Relaxed structures from a DFT study of C on Al's site in YAl3N4 (Cm)

They can include metastable forms and reference structures, such as a clean host or a free molecule. Learned potentials proposed many of the starting structures, and made any amorphous part.

A periodic cell (Al26CN36Y9, charge -1), relaxed in r2SCAN:
72
Lattice="0 -9.8123 0 9.1326 0 5.0285 -8.6343 -4.9061 5.0669" pbc="T T T"
N 0.116 -8.271 1.171
N 0.113 -1.543 1.173
N 0.161 -4.906 1.325
Al 1.831 -8.225 1.965
Al 1.832 -1.587 1.964
Al 1.873 -4.907 2.051
Al -1.292 -8.185 2.414
Al -1.32 -4.906 2.427
Al -1.296 -1.626 2.412
Al 4.474 -9.814 2.647
N -1.24 -9.813 3.406
N -1.216 -6.539 3.432
N 4.735 -4.907 3.377
N -1.213 -3.269 3.428
N 4.558 -8.095 3.513
N 4.559 -1.724 3.51
N 1.241 -8.215 3.762
N 1.247 -1.593 3.761
N 1.356 -4.905 3.904
N -4.593 -9.814 3.961
N -4.491 -6.522 4.049
N -4.488 -3.293 4.052
N 6.678 -9.815 4.152
Al 0.384 -9.813 4.359
Al 0.446 -6.569 4.403
Al 6.353 -4.909 4.412
Al 0.448 -3.24 4.401
Al -5.453 -11.47 4.48
Al -5.453 -8.158 4.479
Al -5.482 -4.908 4.485
Al 6.134 -8.042 4.597
Al 6.134 -1.774 4.594
Y 3.002 -11.494 5.108
Y -2.679 -9.814 5.052
Y 2.997 -8.132 5.108
Y 3.278 -4.907 5.056
Y -2.546 -6.416 5.209
Y -2.538 -3.402 5.208
N 0.398 -12.752 6.277
N 0.403 -6.878 6.279
N -2.544 -11.502 6.389
N 3.382 -9.813 6.353
N -2.543 -8.129 6.39
N 3.463 -6.52 6.422
N 3.462 -3.296 6.424
N -5.819 -11.455 6.472
N 0.127 -9.812 6.5
N -5.82 -8.173 6.47
N -5.737 -4.905 6.507
N 6.079 -4.907 6.481
N 6.043 -8.15 6.555
N 6.038 -1.664 6.552
N -2.367 -4.909 6.906
Al -0.761 -11.464 7.067
Al 5.08 -9.812 7.119
Al -0.76 -8.164 7.069
Al 5.135 -6.528 7.189
Al 5.133 -3.287 7.191
Al 1.891 -6.539 7.436
Al 1.889 -3.276 7.434
Al -4.081 -11.451 7.486
Al 1.92 -9.814 7.509
Al -4.081 -8.177 7.484
C -1.483 -4.903 7.9
N 2.074 -11.459 8.48
N 2.074 -8.17 8.479
N 2.061 -4.908 8.464
N -1.422 -11.482 8.991
N -1.423 -8.148 8.992
Y 0.259 -4.909 9.749
Y 0.539 -8.179 10.05
Y 0.539 -11.442 10.051

A periodic cell (Al26CN36Y9, charge -3), relaxed in r2SCAN:
72
Lattice="0 -9.8123 0 9.1326 0 5.0285 -8.6343 -4.9061 5.0669" pbc="T T T"
N 0.08 -8.189 1.221
N 0.127 -4.755 1.217
N 0.063 -1.552 1.189
N 2.663 -9.769 1.565
Al 1.762 -8.174 2.015
Al 1.827 -4.796 1.991
Al 1.742 -1.554 2.011
Al -1.383 -8.141 2.346
Al -1.351 -4.794 2.348
Al -1.355 -11.377 2.39
Al 4.404 -9.844 2.52
Al 4.486 -3.274 2.516
N -1.242 -6.45 3.232
N -1.246 -9.726 3.411
N -1.2 -3.195 3.382
N 4.613 -8.172 3.464
N 4.601 -4.958 3.496
N 4.557 -1.66 3.532
N 1.213 -11.324 3.84
N 1.293 -4.779 3.809
N 1.237 -8.095 3.861
N -4.615 -6.599 3.948
N -4.436 -12.978 4.049
N -4.571 -9.829 3.999
N 7.196 -6.541 3.982
N 7.012 -3.291 3.977
N 6.952 -9.826 4.167
Al 0.383 -6.408 4.18
Al 0.359 -9.712 4.41
Al 0.418 -3.156 4.403
Al -5.455 -11.454 4.498
Al 6.242 -8.192 4.487
Al 6.237 -4.925 4.498
Al 6.183 -1.617 4.542
Al -5.406 -8.215 4.598
Al -5.185 -4.855 4.768
Y 3.036 -11.454 5.107
Y -2.682 -9.926 5.078
Y 3.114 -8.127 5.061
Y -2.557 -6.655 5.079
Y 3.105 -4.875 5.102
Y -2.479 -3.383 5.207
N -3.401 -5.042 6.017
C -0.118 -6.71 6.102
N 0.358 -12.789 6.346
N 3.35 -9.779 6.38
N -2.741 -8.309 6.442
N 3.442 -6.518 6.389
N 3.443 -3.256 6.423
N -2.554 -11.51 6.5
N -5.869 -11.408 6.497
N -5.839 -8.109 6.545
N 5.982 -8.145 6.528
N 6.023 -4.867 6.508
N 5.995 -11.426 6.571
N 0.08 -9.758 6.564
Al -0.788 -11.447 7.15
Al 5.059 -9.79 7.142
Al -1.012 -8.189 7.191
Al 5.133 -6.518 7.153
Al 5.11 -3.228 7.205
N 0.46 -6.79 7.283
Al -4.102 -11.467 7.533
Al 1.916 -9.778 7.548
Al 1.945 -3.248 7.512
Al 2.348 -6.503 7.85
N 2.061 -11.425 8.501
N 2.188 -8.25 8.613
N 2.271 -4.796 8.627
Y 0.394 -4.854 9.817
Y 0.423 -8.062 9.881
Y 0.519 -11.383 10.073

A periodic cell (Al26CN36Y9, charge -3, atomic moments summing to 1.1 μB), relaxed in r2SCAN:
72
Lattice="0 -9.8123 0 9.1326 0 5.0285 -8.6343 -4.9061 5.0669" pbc="T T T"
N 0.07 -8.22 1.203
N 0.058 -1.559 1.204
N 0.142 -4.789 1.257
N 2.634 -9.779 1.581
Al 1.748 -8.189 2.012
Al 1.843 -4.825 2.018
Al 1.736 -1.559 2.022
Al -1.395 -8.165 2.327
Al -1.364 -4.813 2.353
Al -1.36 -1.585 2.403
Al 4.387 -9.843 2.515
Al 4.516 -3.26 2.499
N -1.263 -6.479 3.203
N -1.249 -9.743 3.411
N -1.204 -3.22 3.395
N 4.62 -8.165 3.455
N 4.626 -4.942 3.468
N 4.573 -1.662 3.528
N 1.294 -4.826 3.85
N 1.215 -11.342 3.851
N 1.236 -8.104 3.855
N -4.62 -6.61 3.934
N -4.416 -12.966 4.048
N -4.571 -9.82 3.999
N 7.205 -6.534 3.98
N 7.061 -3.29 3.99
N 6.944 -9.817 4.162
Al 0.341 -6.455 4.173
Al 0.36 -9.72 4.403
Al 0.423 -3.18 4.418
Al -5.445 -11.456 4.497
Al 6.244 -8.188 4.485
Al 6.253 -4.924 4.49
Al 6.199 -1.612 4.54
Al -5.415 -8.21 4.586
Al -5.166 -4.855 4.779
Y 3.116 -8.134 5.05
Y 3.047 -11.452 5.106
Y -8.605 -11.401 5.052
Y -2.683 -9.903 5.082
Y -2.552 -6.615 5.074
Y 3.146 -4.881 5.094
Y -2.443 -3.413 5.258
N -3.502 -5.028 5.976
C -0.224 -6.479 6.096
N 0.358 -12.765 6.355
N 3.348 -9.778 6.383
N -2.666 -8.263 6.448
N 3.423 -6.527 6.38
N 3.442 -3.255 6.42
N -2.543 -11.492 6.492
N -5.866 -11.42 6.499
N 5.971 -8.152 6.517
N -5.828 -8.126 6.55
N 6.014 -4.872 6.494
N 5.998 -11.431 6.567
N 0.096 -9.736 6.566
Al 5.057 -9.794 7.137
Al 5.12 -6.53 7.149
Al -0.782 -11.432 7.153
Al -0.969 -8.208 7.219
N 0.405 -6.693 7.237
Al 5.11 -3.227 7.213
Al -4.097 -11.468 7.521
Al 1.946 -3.244 7.512
Al 1.919 -9.772 7.553
Al 2.32 -6.507 7.836
N 2.066 -11.419 8.505
N 2.163 -8.237 8.616
N 2.282 -4.795 8.616
Y 0.39 -4.89 9.783
Y 0.447 -8.097 9.947

A periodic cell (Al26CN36Y9, charge -2, atomic moments summing to 0.5 μB), relaxed in r2SCAN:
72
Lattice="0 -9.8123 0 9.1326 0 5.0285 -8.6343 -4.9061 5.0669" pbc="T T T"
N 0.078 -8.19 1.227
N 0.071 -1.542 1.211
N 0.134 -4.776 1.251
N 2.667 -9.761 1.576
Al 1.76 -8.173 2.019
Al 1.835 -4.816 2.012
Al 1.751 -1.546 2.026
Al -1.386 -8.154 2.34
Al -1.361 -11.377 2.398
Al -1.36 -4.791 2.358
Al 4.515 -3.272 2.502
Al 4.419 -0.044 2.511
N -1.269 -6.452 3.245
N -1.248 -9.729 3.419
N 4.627 -8.182 3.448
N -1.205 -3.193 3.389
N 4.618 -4.95 3.476
N 4.584 -1.671 3.52
N 1.277 -4.799 3.837
N 1.233 -11.328 3.856
N 1.22 -8.091 3.871
N -4.732 -6.597 3.899
N -4.577 -9.816 4.001
N 7.2 -6.543 3.98
N 7.046 -3.303 3.993
N -4.416 -12.961 4.063
Al 0.363 -6.427 4.132
N 6.968 -9.828 4.156
Al 0.361 -9.724 4.409
Al 0.418 -3.15 4.409
Al -5.457 -11.452 4.498
Al 6.254 -8.199 4.471
Al 6.245 -4.936 4.497
Al 6.201 -1.614 4.54
Al -5.462 -8.258 4.604
Al -5.198 -4.803 4.787
Y 3.119 -8.133 5.041
Y -2.701 -6.692 4.971
Y 3.069 -11.44 5.106
Y -2.686 -9.953 5.074
Y 3.121 -4.866 5.092
Y -2.439 -3.421 5.24
N -3.424 -5.084 5.981
C -0.075 -6.623 6.106
N 0.338 -12.795 6.349
N 3.347 -9.763 6.382
N -2.685 -8.282 6.421
N 3.43 -6.516 6.362
N 3.441 -3.252 6.425
N -2.546 -11.518 6.499
N -5.868 -11.412 6.503
N -5.83 -8.123 6.546
N 5.982 -8.144 6.524
N 6.021 -4.867 6.501
N 5.994 -11.423 6.566
N 0.08 -9.74 6.564
Al 5.055 -9.785 7.138
Al 5.132 -6.516 7.092
Al -0.789 -11.453 7.155
Al -1.034 -8.275 7.238
Al 5.108 -3.221 7.215
N 0.359 -6.696 7.275
Al -4.097 -11.474 7.525
Al 1.909 -9.772 7.542
Al 1.937 -3.236 7.506
Al 2.542 -6.483 7.95
N 2.059 -11.413 8.496
N 2.139 -8.231 8.6
N 2.276 -4.766 8.631
Y 0.404 -4.86 9.816
Y 0.434 -8.074 9.947
Y 0.525 -11.388 10.071

A periodic cell (Al26CN36Y9, atomic moments summing to 0.6 μB), relaxed in r2SCAN:
72
Lattice="0 -9.8123 0 9.1326 0 5.0285 -8.6343 -4.9061 5.0669" pbc="T T T"
N 0.129 -8.254 1.211
N 0.127 -1.563 1.212
N 0.168 -4.907 1.327
Al 1.834 -8.203 1.997
Al 1.833 -1.611 1.997
Al 1.875 -4.907 2.063
Al -1.293 -8.187 2.426
Al -1.312 -4.907 2.427
Al -1.295 -1.627 2.425
Al 4.387 -9.814 2.614
N -1.231 -9.814 3.413
N -1.204 -6.547 3.426
N 4.732 -4.907 3.384
N -1.202 -3.267 3.426
N 4.6 -8.128 3.498
N 4.599 -1.688 3.498
N 1.26 -8.21 3.805
N 1.262 -1.6 3.806
N 1.344 -4.907 3.918
N -4.587 -9.813 3.962
N 6.844 -9.814 4.042
N -4.497 -6.526 4.035
N -4.496 -3.289 4.036
Al 0.391 -9.813 4.392
Al 0.449 -6.566 4.433
Al 6.347 -4.907 4.418
Al 0.449 -3.248 4.431
Al -5.456 -11.464 4.479
Al -5.458 -8.163 4.479
Al -5.48 -4.908 4.467
Al 6.171 -8.025 4.572
Al 6.171 -1.79 4.571
Y 3.049 -11.492 5.103
Y -2.678 -9.813 5.059
Y 3.048 -8.134 5.103
Y 3.267 -4.908 5.055
Y -2.555 -6.449 5.159
Y -2.554 -3.363 5.159
N 0.331 -12.806 6.329
N 0.334 -6.823 6.33
N -2.55 -11.499 6.391
N 3.382 -9.813 6.362
N -2.551 -8.127 6.39
N 3.45 -6.52 6.423
N 3.449 -3.294 6.424
N -5.816 -11.457 6.485
N 0.127 -9.813 6.498
N -5.816 -8.169 6.484
N 6.052 -8.165 6.52
N -5.771 -4.907 6.497
N 6.08 -4.907 6.479
N 6.05 -1.649 6.518
N -2.488 -4.908 6.833
Al -0.774 -11.455 7.076
Al 5.077 -9.813 7.122
Al -0.775 -8.172 7.075
Al 5.131 -6.528 7.173
Al 5.13 -3.285 7.174
Al 1.882 -6.548 7.438
Al 1.881 -3.267 7.438
Al -4.077 -11.451 7.485
Al 1.917 -9.813 7.509
Al -4.078 -8.176 7.485
C -1.632 -4.906 7.781
N 2.069 -11.457 8.483
N 2.069 -8.171 8.482
N 2.051 -4.908 8.469
N -1.418 -11.469 8.988
N -1.418 -8.157 8.987
Y 0.372 -4.908 9.859
Y 0.542 -11.444 10.055
Y 0.542 -8.183 10.054

A periodic cell (Al26CN36Y9, charge +1), relaxed in r2SCAN:
72
Lattice="0 -9.8123 0 9.1326 0 5.0285 -8.6343 -4.9061 5.0669" pbc="T T T"
N 0.15 -8.097 1.202
N 0.182 -1.624 1.287
N 0.119 -4.874 1.35
Al 1.884 -8.122 1.88
Al 1.91 -1.504 1.932
Al 1.827 -4.883 2.089
Al -1.307 -8.063 2.348
Al -1.379 -4.899 2.432
Al -1.246 -1.683 2.428
N -0.827 -9.723 3.347
N -1.274 -6.52 3.441
N 4.603 -8.176 3.475
N 4.684 -4.904 3.453
N -1.169 -3.26 3.504
N 4.62 -1.621 3.487
N 1.358 -10.641 3.715
C 0.508 -9.585 3.651
N 1.07 -8.287 3.751
N -4.633 -3.275 3.934
N -4.487 -9.81 4.034
N 7.14 -9.828 3.968
N 7.092 -6.596 4.01
N -4.628 -6.547 3.951
N 1.269 -5.008 3.994
N 7.12 -3.237 4.029
Al -5.506 -4.911 4.418
Al -5.451 -11.429 4.503
Al -5.456 -8.196 4.514
Al 6.235 -8.202 4.51
Al 0.29 -6.612 4.479
Al 6.275 -4.909 4.494
Al 6.25 -1.629 4.526
Al 0.236 -3.596 4.656
Y 2.996 -11.457 4.999
Y -2.436 -9.812 5.013
Y 2.991 -8.33 4.993
Y -2.772 -13.082 5.074
Y -2.751 -6.563 5.09
Y 3.233 -4.979 5.077
N 3.354 -6.693 6.332
N 3.35 -3.279 6.343
N -2.582 -11.427 6.391
N 3.366 -9.895 6.403
N -2.587 -8.232 6.414
N -2.583 -4.909 6.42
N -5.772 -4.833 6.391
N -5.805 -11.4 6.532
N 0.085 -6.608 6.518
N 5.988 -4.914 6.521
N 6.056 -8.22 6.552
N -5.829 -8.131 6.589
N 0.099 -3.307 6.557
N 6.093 -1.625 6.599
N 0.056 -9.845 7.035
Al 5.047 -6.602 7.124
Al 5.046 -3.253 7.116
Al -0.918 -11.441 7.24
Al 5.06 -9.832 7.157
Al -0.903 -4.967 7.188
Al -0.906 -8.235 7.252
Al -4.051 -11.426 7.531
Al -4.061 -8.187 7.548
Al 1.916 -6.616 7.503
Al -4.069 -4.892 7.534
Al 1.936 -3.289 7.527
Al 1.872 -9.852 7.576
N 2.009 -4.956 8.436
N 2.094 -11.497 8.527
N 2.09 -8.209 8.537
Y 0.469 -11.352 9.98
Y 0.494 -8.174 10.038
Y 0.472 -4.885 10.019

A periodic cell (Al26CN36Y9, charge -1), relaxed in r2SCAN:
72
Lattice="0 -9.8123 0 9.1326 0 5.0285 -8.6343 -4.9061 5.0669" pbc="T T T"
Y -0.054 -9.805 0.037
N 0.17 -1.758 1.224
N 0.477 -8.185 1.282
N 0.173 -4.95 1.331
Al 1.889 -1.617 1.925
Al 2.188 -8.074 2.034
Al 1.879 -4.868 2.083
Al -1.34 -1.835 2.289
Al -1.321 -5.005 2.435
Al -0.201 -8.179 2.941
N -0.764 -9.95 3.316
N 4.607 -8.151 3.329
N 4.741 -4.861 3.446
N -1.27 -3.38 3.402
N -1.038 -6.587 3.509
N 4.643 -1.613 3.485
N 1.078 -11.411 3.825
N 1.438 -7.837 3.814
N -4.575 -6.511 3.944
N -4.429 -9.79 3.989
N 7.143 -9.781 3.966
N 7.126 -6.582 4.021
N 1.322 -4.737 3.991
N -4.593 -3.261 3.988
N 7.127 -3.192 4.036
C -0.107 -10.826 4.15
Al -5.415 -11.384 4.516
Al -5.389 -8.171 4.499
Al 6.197 -8.171 4.473
Al -5.482 -4.896 4.484
Al 6.315 -4.9 4.498
Al 0.286 -3.255 4.544
Al 6.257 -1.597 4.516
Al 0.539 -6.376 4.605
Y 3.003 -11.437 5.001
Y -2.332 -9.818 4.981
Y -2.64 -6.536 5.006
Y 3.258 -4.854 5.046
Y -2.694 -13.033 5.104
Y 3.222 -8.198 5.106
N 5.628 -8.199 6.285
N -2.536 -11.368 6.419
N 3.271 -9.921 6.406
N -2.541 -8.175 6.371
N 3.279 -6.473 6.373
N -2.535 -4.912 6.392
N 3.369 -3.211 6.395
N -5.679 -11.321 6.488
N -5.768 -8.15 6.535
N -5.718 -4.929 6.486
N 6.016 -4.933 6.515
N 6.047 -1.626 6.537
N 0.115 -13.047 6.578
N 0.124 -6.496 6.609
Al 5.013 -9.798 7.101
Al 5.013 -6.58 7.076
Al -0.87 -11.383 7.245
N 0.062 -9.75 7.153
Al -0.864 -4.876 7.195
Al 5.07 -3.264 7.153
Al -0.895 -8.147 7.26
Al -4.003 -11.36 7.5
Al -4.009 -8.159 7.511
Al -4.022 -4.919 7.503
Al 1.931 -13.052 7.569
Al 1.87 -9.815 7.604
Al 1.898 -6.51 7.557
N 2.163 -8.144 8.522
N 2.093 -11.443 8.588
N 1.999 -4.88 8.551
Y 0.527 -8.296 9.954
Y 0.483 -11.502 10.08

A periodic cell (Al26CN36Y9, charge -2, atomic moments summing to 0.6 μB), relaxed in r2SCAN:
72
Lattice="0 -9.8123 0 9.1326 0 5.0285 -8.6343 -4.9061 5.0669" pbc="T T T"
Y -0.055 -9.815 0.086
N 0.182 -1.788 1.221
N 0.479 -8.158 1.277
N 0.182 -4.977 1.309
Al 2.178 -8.07 2.036
Al 1.873 -1.632 1.972
Al 1.883 -4.872 2.076
Al -1.316 -1.794 2.338
Al -1.322 -5.032 2.408
Al -0.224 -8.191 2.936
N -0.85 -9.93 3.211
N 4.603 -8.148 3.339
N 4.734 -4.857 3.449
N -1.281 -3.433 3.353
N -1.048 -6.587 3.505
N 4.648 -1.605 3.472
N 1.128 -11.384 3.834
N 1.425 -7.828 3.81
N -4.57 -6.511 3.946
N -4.421 -9.792 3.99
N 7.15 -9.781 3.979
N 7.11 -6.586 4.024
N 1.319 -4.735 3.978
N -4.562 -3.272 3.999
N 7.108 -3.191 4.045
C -0.172 -10.831 4.133
Al -5.388 -11.394 4.522
Al -5.382 -8.173 4.514
Al 6.191 -8.173 4.478
Al -5.478 -4.894 4.496
Al 6.305 -4.906 4.5
Al 0.29 -3.198 4.46
Al 6.249 -1.596 4.529
Al 0.526 -6.363 4.59
Y 3.004 -11.444 5.002
Y -2.294 -9.803 4.956
Y -2.634 -6.516 5.01
Y 3.244 -4.86 5.042
Y -2.633 -13.006 5.088
Y 3.201 -8.211 5.104
N 5.618 -8.203 6.283
N -2.534 -11.346 6.423
N 3.271 -9.919 6.415
N -2.53 -8.162 6.37
N 3.264 -6.484 6.374
N -2.534 -4.887 6.393
N 3.373 -3.236 6.404
N -5.67 -11.328 6.49
N -5.755 -8.155 6.534
N 6.005 -4.956 6.501
N -5.727 -4.927 6.487
N 6.038 -1.639 6.533
N 0.115 -13.039 6.585
N 0.123 -6.494 6.617
Al 5.02 -9.808 7.101
Al 5 -6.59 7.073
Al -0.87 -11.374 7.243
Al -0.862 -4.864 7.203
Al 5.083 -3.272 7.151
N 0.072 -9.742 7.251
Al -0.9 -8.143 7.277
Al -3.997 -11.359 7.501
Al -4.003 -8.16 7.507
Al -4.029 -4.908 7.497
Al 1.889 -9.818 7.628
Al 1.897 -6.511 7.573
Al 1.929 -3.248 7.565
N 2.173 -8.142 8.539
N 2.128 -11.458 8.589
N 1.993 -4.88 8.569
Y 0.489 -11.507 10.039
Y 0.514 -8.308 9.951

A periodic cell (Al53CN72Y18, charge +1), relaxed in r2SCAN:
144
Lattice="-6.4205 -3.2708 -10.0826 -5.9223 -11.4476 0.0128 -11.8446 6.5415 0.0256" pbc="T T T"
Y -18.279 -6.539 -10.054
Y -12.316 -1.632 -10.067
Y -18.245 -3.274 -10.048
N -12.185 -13.008 -8.882
N -18.06 1.647 -8.777
N -12.208 -9.763 -8.737
N -18.136 -8.165 -8.691
N -21.316 -8.105 -8.744
N -12.166 -6.501 -8.727
N -18.131 -4.909 -8.692
N -12.152 -3.274 -8.719
N -18.112 -1.62 -8.694
N -12.195 0.018 -8.726
N -15.477 -9.81 -8.598
N -9.498 -8.168 -8.581
N -15.448 -6.535 -8.568
N -21.354 -4.871 -8.628
N -15.457 -3.25 -8.577
N -9.499 -1.639 -8.613
N -15.438 0.043 -8.569
N -9.423 -4.893 -8.54
Al -22.292 -6.492 -8.176
Al -16.331 1.767 -8.134
Al -10.504 -9.797 -8.003
Al -16.435 -8.166 -7.955
Al -10.472 -6.533 -7.978
Al -16.424 -4.912 -7.96
Al -10.46 -3.275 -7.973
Al -16.407 -1.612 -7.965
Al -10.498 0.021 -7.969
Al -7.727 -1.505 -7.755
Al -7.642 -4.948 -7.663
Al -13.708 -9.771 -7.647
Al -19.612 -8.158 -7.589
Al -13.65 -6.518 -7.607
Al -19.609 -4.904 -7.584
Al -13.659 -3.267 -7.628
Al -19.598 -1.644 -7.604
Al -13.659 0.01 -7.593
N -7.235 -3.168 -6.762
N -13.624 -11.412 -6.658
N -13.561 -8.162 -6.633
N -19.581 -6.534 -6.565
N -7.572 -6.518 -6.581
N -13.502 -4.878 -6.627
N -19.471 -3.259 -6.603
N -13.498 -1.648 -6.646
N -13.643 1.649 -6.584
C -5.896 -3.02 -6.458
N -5.341 -1.714 -6.364
N -16.885 2.47 -6.366
N -11.068 -9.872 -6.134
N -17.031 -8.18 -6.095
N -11.057 -6.564 -6.124
N -16.998 -4.942 -6.092
N -10.886 -3.273 -6.077
N -16.95 -1.668 -6.068
N -11.08 0.021 -6.114
Al -12.044 -11.441 -5.628
Al -11.952 -8.199 -5.608
Al -17.927 -6.56 -5.558
Al -11.886 -4.887 -5.595
Al -17.866 -3.333 -5.569
Al -11.883 -1.66 -5.603
Al -11.999 1.639 -5.575
Al -6.165 -6.85 -5.427
Y -8.829 -3.296 -5.094
Y -3.448 -1.771 -5.098
Y -15.26 1.633 -5.061
Y -9.141 -9.875 -5.033
Y -15.08 -8.223 -5.035
Y -9.171 -6.546 -5.012
Y -15.034 -4.949 -5.049
Y -14.974 -1.658 -5.023
Y -9.167 -0.044 -5.014
N -9.012 -11.575 -3.755
N -8.99 -8.211 -3.708
N -14.887 -6.586 -3.702
N -8.97 -4.888 -3.696
N -14.892 -3.313 -3.707
N -8.975 -1.72 -3.7
N -14.902 0.003 -3.707
N -8.97 1.594 -3.687
N -14.933 3.2 -3.67
N -12.224 -8.216 -3.583
N -12.216 -4.926 -3.583
N -18.186 -3.311 -3.559
N -12.233 -1.649 -3.591
N -6.312 -0.061 -3.598
N -12.22 1.625 -3.553
N -18.154 -6.584 -3.538
N -6.309 -6.577 -3.538
N -6.34 -3.304 -3.111
Al -13.178 -6.572 -2.966
Al -19.154 -4.984 -2.965
Al -13.178 -3.29 -2.968
Al -13.187 0.005 -2.958
Al -7.266 1.599 -2.954
Al -13.221 3.236 -2.95
Al -7.315 -8.241 -2.931
Al -7.292 -1.699 -2.864
Al -7.304 -4.887 -2.846
Al -10.477 -8.208 -2.588
Al -16.376 -6.576 -2.596
Al -10.462 -4.905 -2.586
Al -16.379 -3.304 -2.606
Al -10.462 -1.679 -2.585
Al -4.525 -0.056 -2.589
Al -10.462 1.611 -2.582
Al -4.554 -3.314 -2.494
Al -16.328 -0.027 -2.545
N -10.34 -9.852 -1.613
N -10.362 -6.57 -1.614
N -16.245 -4.934 -1.635
N -10.356 -3.294 -1.572
N -16.232 -1.679 -1.622
N -10.35 -0.022 -1.599
N -10.313 3.248 -1.606
N -4.373 -4.986 -1.543
N -4.368 -1.645 -1.546
N -7.872 -8.199 -1.085
N -13.744 -6.555 -1.102
N -13.741 -3.272 -1.121
N -13.732 -0.018 -1.083
N -1.924 -0.016 -1.128
N -7.825 1.62 -1.071
N -13.754 3.249 -1.058
N -7.907 -4.956 -1.011
N -7.906 -1.619 -1.018
Al -8.727 -9.839 -0.586
Al -14.621 -4.903 -0.642
Al -14.622 -1.645 -0.606
Al -2.774 -1.649 -0.56
Al -8.703 3.267 -0.6
Al -8.772 -6.565 -0.545
Al -8.757 -3.281 -0.525
Al -8.749 0.005 -0.547
Al -14.624 1.606 -0.527
Y -5.911 -8.073 -0.085
Y -17.757 -4.89 -0.056
Y -11.84 -6.523 0.02
Y -5.937 -4.851 -0.009
Y -5.94 -1.62 -0.017
Y -11.81 3.254 -0.011

A periodic cell (Al53CN72Y18, charge -1), relaxed in r2SCAN:
144
Lattice="-6.4205 -3.2708 -10.0826 -5.9223 -11.4476 0.0128 -11.8446 6.5415 0.0256" pbc="T T T"
Y -18.299 -6.572 -10.031
Y -12.23 -1.649 -10.007
N -11.93 -13.069 -8.831
N -18.124 -1.681 -8.752
N -9.875 -1.639 -8.845
N -18.106 1.562 -8.841
N -12.171 -9.826 -8.716
N -18.102 -8.202 -8.674
N -12.184 -6.559 -8.73
N -18.079 -4.942 -8.702
N -21.231 -4.822 -8.663
N -12.245 -3.365 -8.727
N -12.279 0.05 -8.709
N -15.443 -9.841 -8.561
N -21.288 -8.183 -8.619
N -9.516 -8.179 -8.64
N -15.436 -6.546 -8.554
N -9.498 -4.905 -8.628
N -15.47 -3.255 -8.563
N -15.471 0.006 -8.585
Al -22.078 -6.444 -8.073
Al -16.407 1.661 -8.112
Al -10.463 -9.79 -7.992
Al -10.485 -6.545 -7.991
Al -16.397 -4.919 -7.955
Al -10.516 -3.247 -8.029
Al -16.443 -1.636 -7.97
Al -10.537 -0.026 -8.019
Al -16.4 -8.197 -7.943
Al -7.767 -5.077 -7.805
Al -19.617 -1.698 -7.658
Al -13.655 -9.838 -7.603
Al -19.572 -8.209 -7.559
Al -13.656 -6.539 -7.603
Al -19.547 -4.899 -7.592
Al -13.7 -3.289 -7.623
Al -13.709 -0.002 -7.582
Al -6.707 -1.624 -7.185
N -7.215 -3.406 -6.767
N -7.675 -6.637 -6.719
N -13.429 -11.46 -6.575
N -13.546 -8.182 -6.623
N -19.515 -6.546 -6.6
N -13.52 -4.9 -6.608
N -19.444 -3.282 -6.624
N -13.515 -1.664 -6.629
N -13.644 1.624 -6.537
N -10.979 -12.737 -6.328
N -17.229 1.641 -6.226
N -10.992 -9.671 -6.103
N -17.003 -8.186 -6.078
N -11.031 -6.492 -6.12
N -16.98 -4.914 -6.084
N -10.887 -3.256 -6.104
N -16.98 -1.615 -6.09
N -11.06 0.012 -6.123
C -6.571 -4.297 -5.923
Al -11.927 -8.104 -5.596
Al -6.138 -6.608 -5.564
Al -17.888 -6.546 -5.565
Al -11.882 -4.849 -5.602
Al -17.851 -3.27 -5.58
Al -11.877 -1.653 -5.605
Al -11.98 1.624 -5.566
Al -11.85 -11.258 -5.507
Y -8.788 -3.297 -5.096
Y -3.326 -1.646 -5.071
Y -9.099 -0.025 -5.073
Y -9.074 -9.766 -5.025
Y -15.05 -8.18 -5.015
Y -9.105 -6.451 -5.028
Y -15.033 -4.883 -5.022
Y -15.021 -1.603 -5.029
Y -15.293 1.68 -5.044
N -8.995 -11.456 -3.729
N -8.993 -8.101 -3.704
N -14.919 -6.522 -3.691
N -14.926 -3.235 -3.672
N -8.968 -1.666 -3.718
N -14.927 0.066 -3.711
N -8.951 1.609 -3.704
N -14.967 3.25 -3.671
N -12.257 -8.132 -3.579
N -6.331 -6.53 -3.555
N -12.255 -4.872 -3.564
N -9.026 -4.833 -3.64
N -18.188 -3.253 -3.558
N -12.243 -1.615 -3.577
N -12.223 1.652 -3.553
N -18.177 -6.542 -3.544
N -6.292 0.026 -3.547
Al -13.211 -6.513 -2.952
N -6.36 -3.235 -3.027
Al -13.205 0.041 -2.968
Al -13.246 3.268 -2.965
Al -7.307 -8.145 -2.93
Al -19.145 -4.906 -2.939
Al -7.316 -4.847 -2.869
Al -13.206 -3.24 -2.942
Al -7.305 -1.633 -2.853
Al -7.254 1.65 -2.92
Al -10.493 -8.136 -2.603
Al -16.398 -6.532 -2.579
Al -10.496 -4.859 -2.561
Al -16.413 -3.246 -2.569
Al -10.447 -1.634 -2.592
Al -16.39 0.02 -2.553
Al -4.535 0.024 -2.591
Al -10.446 1.63 -2.608
Al -4.569 -3.252 -2.489
N -10.38 -9.772 -1.676
N -10.387 -6.522 -1.582
N -16.302 -4.894 -1.589
N -4.391 -4.933 -1.554
N -16.283 -1.611 -1.578
N -4.37 -1.57 -1.566
N -10.332 0.026 -1.601
N -10.295 3.272 -1.636
N -10.382 -3.235 -1.548
N -7.882 -8.165 -1.085
N -13.793 -6.515 -1.092
N -13.783 -3.252 -1.084
N -13.742 0.017 -1.111
N -1.936 0.043 -1.123
N -13.774 3.283 -1.082
N -7.92 -4.929 -0.999
N -7.933 -1.584 -1.009
N -7.796 1.656 -1.047
Al -8.804 -9.79 -0.585
Al -14.672 -4.888 -0.593
Al -14.645 -1.597 -0.587
Al -2.79 -1.601 -0.589
Al -8.702 3.272 -0.586
Al -8.78 -6.548 -0.534
Al -8.765 -3.259 -0.521
Al -8.735 0.048 -0.528
Al -14.644 1.63 -0.547
Y -11.817 3.187 -0.082
Y -5.965 -11.426 -0.004
Y -5.962 -8.172 0.002
Y -11.889 -6.534 0.019
Y -5.944 -4.916 -0.005
Y -5.951 -1.68 -0.043
Y -11.83 -0.063 -0.001
